Relaxed surfaces of BaGeZn (P63/mmc)

Miller indices refer to the conventional cell with roughly a = 4.4 Å, c = 9.7 Å. A slab's termination, or an adsorbate's site, needn't be the most stable one. Unless it was free, the lattice is the bulk crystal's, which may come from another functional.

A (10-12) slab (10 Ba, 10 Ge and 10 Zn atoms), relaxed in r2SCAN:
30
Lattice="4.4232 0 0 0 12.4267 0 0 0 28.8694" pbc="T T F"
Ge 2.212 1.265 8.14
Ba 0 3.699 8.084
Zn 0 7.189 8.207
Ba 2.212 10.254 8.463
Zn 0 0.399 8.94
Ge 2.212 6.569 8.854
Zn 2.212 4.902 10.831
Ge 0 11.07 10.891
Ba 2.212 1.462 11.417
Ba 0 7.678 11.505
Ge 0 4.219 11.858
Zn 2.212 10.331 11.929
Zn 0 2.643 13.865
Ge 2.212 8.831 13.982
Ba 2.212 5.342 14.435
Ba 0 11.555 14.435
Ge 2.212 1.853 14.888
Zn 0 8.04 15.004
Zn 2.212 0.353 16.941
Ge 0 6.465 17.011
Ba 0 3.005 17.364
Ba 2.212 9.222 17.452
Zn 2.212 5.781 18.038
Ge 0 12.04 17.979
Zn 0 10.285 19.929
Ge 2.212 4.114 20.015
Ba 2.212 0.429 20.407
Zn 0 3.495 20.662
Ge 2.212 9.419 20.73
Ba 0 6.984 20.785

A (11-24) slab (14 Ba, 14 Ge and 14 Zn atoms), relaxed in r2SCAN:
42
Lattice="7.6613 0 0 0 13.1905 0 0 0 25.6429" pbc="T T F"
Ba 7.537 3.633 7.832
Ba 0.124 10.228 7.832
Ge 6.375 0.551 8.043
Ge 1.286 7.147 8.043
Zn 1.018 0.104 8.378
Zn 6.644 6.699 8.378
Ba 3.791 2.114 9.454
Zn 2.428 5.45 9.492
Ba 3.871 8.71 9.454
Zn 5.233 12.045 9.492
Ge 4.98 5.401 9.554
Ge 2.681 11.996 9.554
Ge 1.241 3.869 11.063
Zn 6.338 3.926 11.095
Zn 1.323 10.521 11.095
Ge 6.42 10.465 11.063
Ba 7.599 0.704 11.38
Ba 0.062 7.299 11.38
Zn 2.525 2.476 12.821
Ge 5.028 2.476 12.821
Ba 3.831 5.774 12.821
Ge 2.634 9.072 12.821
Zn 5.136 9.072 12.821
Ba 3.831 12.369 12.821
Ba 7.599 4.249 14.262
Ba 0.062 10.844 14.262
Zn 6.338 1.027 14.547
Zn 1.323 7.622 14.547
Ge 1.241 1.084 14.58
Ge 6.42 7.679 14.58
Ge 2.681 6.147 16.089
Ge 4.98 12.742 16.089
Ba 3.791 2.838 16.189
Zn 5.233 6.098 16.151
Ba 3.871 9.434 16.189
Zn 2.428 12.693 16.151
Zn 1.018 4.849 17.265
Zn 6.644 11.445 17.265
Ge 6.375 4.402 17.6
Ge 1.286 10.997 17.6
Ba 7.537 1.32 17.811
Ba 0.124 7.915 17.811

A (0001) slab (8 Ba, 8 Ge and 8 Zn atoms), relaxed in r2SCAN:
24
Lattice="4.4232 0 0 0 7.6613 0 0 0 35.3681" pbc="T T F"
Ba 0 0.109 8.324
Zn 0 5.01 10.19
Ge 2.212 6.357 10.174
Zn 2.212 1.385 10.419
Ge 0 2.548 10.562
Ba 2.212 3.891 12.78
Ba 0 7.625 12.8
Ge 2.212 1.275 15.206
Zn 0 2.552 15.208
Ge 0 5.112 15.276
Zn 2.212 6.392 15.254
Ba 0 0.013 17.699
Ba 2.212 3.818 17.67
Zn 0 5.1 20.114
Ge 2.212 6.38 20.092
Zn 2.212 1.279 20.16
Ge 0 2.556 20.162
Ba 2.212 3.867 22.568
Ba 0 7.601 22.588
Ge 2.212 1.282 24.806
Zn 0 2.446 24.949
Ge 0 5.135 25.194
Zn 2.212 6.482 25.178
Ba 2.212 3.722 27.044

A (10-13) slab (20 Ba, 20 Ge and 20 Zn atoms), relaxed in r2SCAN:
60
Lattice="8.8465 0 0 2.2116 15.0928 0 0 0 28.2163" pbc="T T F"
Ba 8.849 3.559 7.974
Zn 4.424 5.953 8.374
Zn 8.848 6.849 8.419
Ge 2.141 5.834 9.014
Ge 6.708 5.832 9.01
Ba 2.211 9.476 9.242
Ba 6.629 9.466 9.243
Ge 2.207 12.928 9.646
Ge 6.637 12.867 9.64
Ba 2.257 0.197 10.202
Ba 6.588 0.205 10.2
Zn 4.416 11.884 10.24
Zn 8.851 11.886 10.25
Zn 2.261 3.752 10.538
Zn 6.586 3.754 10.537
Ge 8.847 2.743 11.201
Ge 4.424 2.885 11.449
Ba 4.423 6.346 11.753
Ba 8.846 6.324 11.762
Ge 4.42 9.763 11.78
Ge 8.848 9.763 11.788
Zn 2.211 8.82 12.66
Zn 6.634 8.827 12.661
Zn 8.847 0.812 12.889
Ba 2.211 12.414 12.908
Ba 6.635 12.425 12.914
Zn 4.424 0.857 12.972
Ge 4.422 15.026 13.822
Ge 8.848 15.027 13.825
Ba 2.212 3.426 14.108
Ba 6.635 3.426 14.108
Ge 2.213 6.918 14.395
Ge 6.633 6.917 14.391
Zn 8.846 5.995 15.244
Zn 4.423 6.04 15.328
Ba 4.423 9.531 15.308
Ba 8.846 9.52 15.302
Zn 4.424 13.124 15.556
Zn 8.847 13.117 15.555
Ge 2.215 12.182 16.437
Ge 6.633 12.182 16.428
Ba 4.424 0.528 16.455
Ba 8.846 0.505 16.464
Ge 8.846 3.967 16.767
Ge 4.423 4.109 17.015
Zn 2.162 3.1 17.678
Zn 6.683 3.098 17.679
Ba 6.682 6.647 18.016
Ba 2.167 6.655 18.014
Zn 2.219 10.061 17.977
Zn 6.63 10.059 17.966
Ge 4.428 9.016 18.571
Ge 8.845 9.077 18.576
Ba 4.424 12.469 18.974
Ba 8.852 12.479 18.973
Ge 2.282 1.017 19.202
Ge 6.562 1.02 19.206
Zn 4.422 0.002 19.798
Zn 8.846 0.899 19.842
Ba 4.421 3.292 20.242

A (20-23) slab (14 Ba, 14 Ge and 14 Zn atoms), relaxed in r2SCAN with the first 15 atoms held:
42
Lattice="4.4232 0 0 2.2116 22.6931 0 0 0 27.6363" pbc="T T F"
Ge 4.423 20.276 12.029
Ba 4.423 0.339 12.167
Ge 2.212 3.094 12.304
Zn 2.212 14.118 12.855
Ba 4.423 16.873 12.992
Zn 2.212 19.629 13.13
Ge 4.423 7.959 13.681
Ba 2.212 10.715 13.818
Ge 4.423 13.471 13.956
Zn 2.212 1.801 14.506
Ba 4.423 4.557 14.644
Zn 2.212 7.313 14.782
Ge 2.212 18.336 15.332
Ba 4.423 21.092 15.47
Ge 4.423 1.155 15.607
Zn 2.212 5.688 8.231
Ba 4.423 8.483 8.232
Ba 2.212 2.187 8.577
Ge 2.212 22.447 8.922
Ge 4.423 5.043 8.983
Ba 2.212 19.074 9.698
Zn 4.423 16.024 9.803
Zn 4.423 21.696 9.821
Ge 2.212 9.861 10.308
Ba 4.423 12.604 10.437
Ge 2.212 15.396 10.549
Zn 4.423 3.639 11.166
Ba 2.212 6.474 11.447
Zn 4.423 9.224 11.495
Zn 4.423 12.01 16.128
Ba 2.212 14.719 16.403
Zn 4.423 17.761 16.475
Ge 2.212 6.029 17.034
Ge 2.212 11.271 17.033
Ba 4.423 8.894 17.442
Zn 4.423 5.435 17.771
Zn 2.212 22.526 17.806
Ba 2.212 2.445 17.932
Ge 4.423 16.566 18.663
Ge 4.423 21.825 18.716
Ba 2.212 19.399 19.072
Zn 2.212 16.086 19.413
